Relaxed surfaces of FeCo2Nb3Te6 (P31m)

Miller indices refer to the conventional cell with roughly a = 7.0 Å, c = 6.9 Å. A slab's termination, or an adsorbate's site, needn't be the most stable one. Unless it was free, the lattice is the bulk crystal's, which may come from another functional.

A (0001) slab (8 Co, 4 Fe, 12 Nb and 24 Te atoms), relaxed in r2SCAN+rVV10 with the first 18 atoms held:
48
Lattice="6.9574 0 0 0 12.0374 0 0 0 25.2866" pbc="T T F"
Te 0.011 0 11.006
Te 3.49 2.008 11.04
Te 0.011 4.011 11.04
Te 3.49 6.019 11.006
Te 0.011 8.026 11.04
Te 3.49 10.03 11.04
Te 4.616 0 14.247
Te 1.137 6.019 14.247
Te 1.202 2.044 14.254
Te 4.68 3.974 14.254
Te 4.68 8.063 14.254
Te 1.202 9.993 14.254
Fe 0.018 0 15.248
Fe 3.497 6.019 15.248
Co 3.5 2.004 15.385
Co 0.021 4.015 15.385
Co 0.021 8.023 15.385
Co 3.5 10.033 15.385
Te 4.608 0 7.384
Te 1.194 2.044 7.391
Te 4.672 3.975 7.391
Te 1.13 6.019 7.384
Te 4.672 8.062 7.391
Te 1.194 9.994 7.391
Fe 0.01 0 8.39
Fe 3.489 6.019 8.39
Co 3.493 2.004 8.53
Co 0.014 4.015 8.53
Co 0.014 8.023 8.53
Co 3.493 10.034 8.53
Nb 2.333 0 9.374
Nb 5.811 2.002 9.369
Nb 2.332 4.017 9.369
Nb 5.812 6.019 9.374
Nb 2.332 8.021 9.369
Nb 5.811 10.035 9.369
Nb 2.338 0 16.228
Nb 5.819 2.001 16.225
Nb 2.341 4.018 16.225
Nb 5.816 6.019 16.228
Nb 2.341 8.02 16.225
Nb 5.819 10.036 16.225
Te 0.02 0 17.856
Te 3.499 2.007 17.892
Te 0.02 4.011 17.892
Te 3.499 6.019 17.856
Te 0.02 8.026 17.892
Te 3.499 10.03 17.892

A (10-10) slab (8 Co, 4 Fe, 12 Nb and 24 Te atoms), relaxed in r2SCAN+rVV10:
48
Lattice="9.7607 0 0 0.1344 9.7669 0 0 0 24.8944" pbc="T T F"
Te 4.235 0.801 7.222
Te 0.107 1.339 7.248
Te 9.183 5.684 7.222
Te 5.055 6.223 7.248
Co 2.387 2.49 7.521
Co 7.334 7.373 7.521
Nb 4.746 3.489 7.658
Nb 9.693 8.373 7.658
Nb 2.271 1.014 9.388
Te 6.824 3.065 9.434
Nb 7.218 5.898 9.388
Te 2.011 7.949 9.434
Te 2.457 4.063 9.491
Fe 4.914 4.841 9.486
Te 7.404 8.946 9.491
Fe 9.862 9.725 9.486
Te 4.273 0.614 11.41
Co 2.522 2.394 11.419
Te 9.22 5.497 11.41
Co 7.469 7.277 11.419
Te 0.08 1.601 11.487
Nb 4.76 3.415 11.461
Te 5.028 6.485 11.487
Nb 9.707 8.298 11.461
Nb 2.286 0.972 13.43
Te 2.554 4.043 13.406
Nb 7.233 5.855 13.43
Te 7.502 8.927 13.406
Te 6.746 3.053 13.48
Co 4.996 4.834 13.474
Te 1.933 7.937 13.48
Co 0.183 9.717 13.474
Te 9.746 1.619 15.401
Fe 2.442 2.399 15.405
Te 4.933 6.503 15.401
Fe 7.39 7.283 15.405
Te 4.353 0.622 15.456
Nb 4.745 3.455 15.502
Te 9.3 5.505 15.456
Nb 9.692 8.338 15.502
Nb 2.275 1.043 17.232
Nb 7.223 5.926 17.232
Co 9.677 0.045 17.372
Co 4.864 4.929 17.372
Te 2.586 3.775 17.646
Te 7.533 8.658 17.646
Te 6.712 3.239 17.671
Te 1.899 8.123 17.671

A (10-12) slab (16 Co, 8 Fe, 24 Nb and 48 Te atoms), relaxed in r2SCAN+rVV10 with the first 42 atoms held:
96
Lattice="13.8543 0 0 0.0064 13.9034 0 0 0 28.9009" pbc="T T F"
Nb 10.139 4.646 12.113
Nb 10.142 11.598 12.113
Fe 12.362 3.491 12.252
Fe 12.365 10.443 12.252
Te 0.778 2.313 12.402
Te 0.782 9.264 12.402
Te 7.563 3.492 12.567
Te 7.566 10.444 12.567
Nb 11.877 1.182 13.103
Nb 11.88 8.133 13.103
Co 0.186 0.016 13.367
Te 2.463 5.79 13.352
Co 0.189 6.968 13.367
Te 2.466 12.742 13.352
Te 9.308 0.015 13.562
Te 9.311 6.967 13.562
Nb 13.622 4.652 14.101
Nb 13.625 11.604 14.101
Te 4.235 2.381 14.371
Co 1.931 3.497 14.36
Te 4.238 9.332 14.371
Co 1.934 10.449 14.36
Te 11.07 3.493 14.526
Te 11.073 10.445 14.526
Nb 1.517 1.173 15.094
Nb 1.521 8.125 15.094
Fe 3.74 0.019 15.233
Fe 3.744 6.97 15.233
Te 6.014 5.792 15.383
Te 6.017 12.743 15.383
Te 12.796 0.02 15.549
Te 12.799 6.972 15.549
Nb 3.258 4.661 16.085
Nb 3.262 11.613 16.085
Te 7.696 2.318 16.334
Co 5.422 3.495 16.348
Te 7.699 9.269 16.334
Co 5.425 10.447 16.348
Te 0.689 3.494 16.543
Te 0.692 10.446 16.543
Nb 5 1.179 17.082
Nb 5.003 8.131 17.082
Te 5.6 5.961 7.532
Te 5.603 12.913 7.532
Te 7.724 2.383 8.363
Co 5.481 3.539 8.352
Te 7.727 9.335 8.363
Co 5.484 10.49 8.352
Nb 5.13 1.162 9.223
Nb 5.133 8.114 9.223
Fe 7.144 0.079 9.368
Te 9.427 5.791 9.402
Fe 7.148 7.03 9.368
Te 9.431 12.742 9.402
Nb 6.646 4.655 10.098
Nb 6.649 11.607 10.098
Te 11.089 2.311 10.37
Te 3.986 3.412 10.362
Co 8.811 3.501 10.393
Te 11.092 9.263 10.37
Te 3.99 10.364 10.362
Co 8.814 10.452 10.393
Nb 8.407 1.188 11.136
Nb 8.41 8.139 11.136
Co 10.568 0.015 11.398
Te 12.866 5.849 11.379
Co 10.571 6.967 11.398
Te 12.869 12.8 11.379
Te 5.813 6.925 11.619
Te 5.816 13.877 11.619
Te 9.452 5.847 17.181
Te 9.455 12.798 17.181
Co 7.172 0.025 17.343
Co 7.175 6.977 17.343
Te 2.459 0.019 17.511
Te 2.462 6.971 17.511
Nb 6.746 4.669 18.086
Nb 6.75 11.621 18.086
Fe 8.925 3.559 18.232
Fe 8.928 10.51 18.232
Te 11.316 2.493 18.483
Te 4.197 3.502 18.535
Te 11.319 9.445 18.483
Te 4.2 10.453 18.535
Co 10.722 0.062 19.012
Nb 8.604 1.172 19.028
Co 10.726 7.013 19.012
Nb 8.607 8.124 19.028
Te 6.011 0.044 19.546
Te 6.014 6.996 19.546
Nb 10.163 4.64 19.817
Nb 10.166 11.592 19.817
Te 7.762 3.454 20.545
Te 7.765 10.406 20.545
Te 9.869 6.902 21.37
Te 9.872 13.854 21.37

A (2-1-13) slab (12 Co, 6 Fe, 18 Nb and 36 Te atoms, net moment 0.3 μB), relaxed in r2SCAN+rVV10 with the first 39 atoms held:
72
Lattice="12.0374 0 0 -6.0187 12.4786 0 0 0 28.685" pbc="T T F"
Fe 0 7.915 11.435
Nb -2 6.412 11.618
Nb 2 6.412 11.618
Nb 6.019 6.407 11.62
Co 4.015 7.843 11.551
Co 8.023 7.843 11.551
Te 2.008 3.556 11.738
Te 6.019 3.575 11.71
Te 10.03 3.556 11.738
Te 0 12.307 13.124
Te -3.974 12.357 13.166
Te 3.974 12.357 13.166
Fe 6.019 10.822 13.346
Nb -4.019 9.319 13.529
Nb 0 9.314 13.531
Nb 4.019 9.319 13.529
Co -2.004 10.749 13.462
Co 2.004 10.749 13.462
Te 0 6.481 13.621
Te 4.011 6.462 13.649
Te 8.026 6.462 13.649
Te 0 2.735 15.036
Te 3.974 2.785 15.077
Te 8.063 2.785 15.077
Fe 6.019 1.25 15.258
Co 2.004 1.177 15.374
Co 10.033 1.177 15.374
Nb -2 12.225 15.441
Nb 2 12.225 15.441
Nb 6.019 12.22 15.443
Te 6.019 9.388 15.532
Te -2.008 9.369 15.561
Te 2.008 9.369 15.561
Te 6.019 5.641 16.947
Te -2.044 5.691 16.989
Te 2.044 5.691 16.989
Fe 0 4.156 17.169
Co 4.015 4.083 17.285
Co 8.023 4.083 17.285
Te 6.019 3.121 7.755
Te 0 6.486 9.244
Te 3.962 6.643 9.278
Te 8.076 6.643 9.278
Fe 6.019 5.08 9.498
Nb 4.073 3.704 9.722
Nb 7.964 3.704 9.722
Co -2.052 4.999 9.684
Co 2.052 4.999 9.684
Nb 0 3.676 9.827
Te 6.019 9.406 11.209
Te -2.043 9.461 11.246
Te 2.043 9.461 11.246
Nb 2.007 2.649 17.363
Nb 10.03 2.649 17.363
Nb 6.019 2.661 17.389
Te -4.009 12.264 17.464
Te 0 12.309 17.45
Te 4.009 12.264 17.464
Te -3.878 8.66 18.916
Te 3.878 8.66 18.916
Fe 6.019 7.338 19.018
Co -1.979 7.053 19.082
Co 1.979 7.053 19.082
Te 0 2.687 19.349
Nb 0 5.481 19.342
Nb 3.965 5.673 19.271
Nb 8.072 5.673 19.271
Te 3.994 2.781 19.408
Te 8.043 2.781 19.408
Te 6.019 5.888 21.149
Te -1.954 5.825 21.27
Te 1.954 5.825 21.27
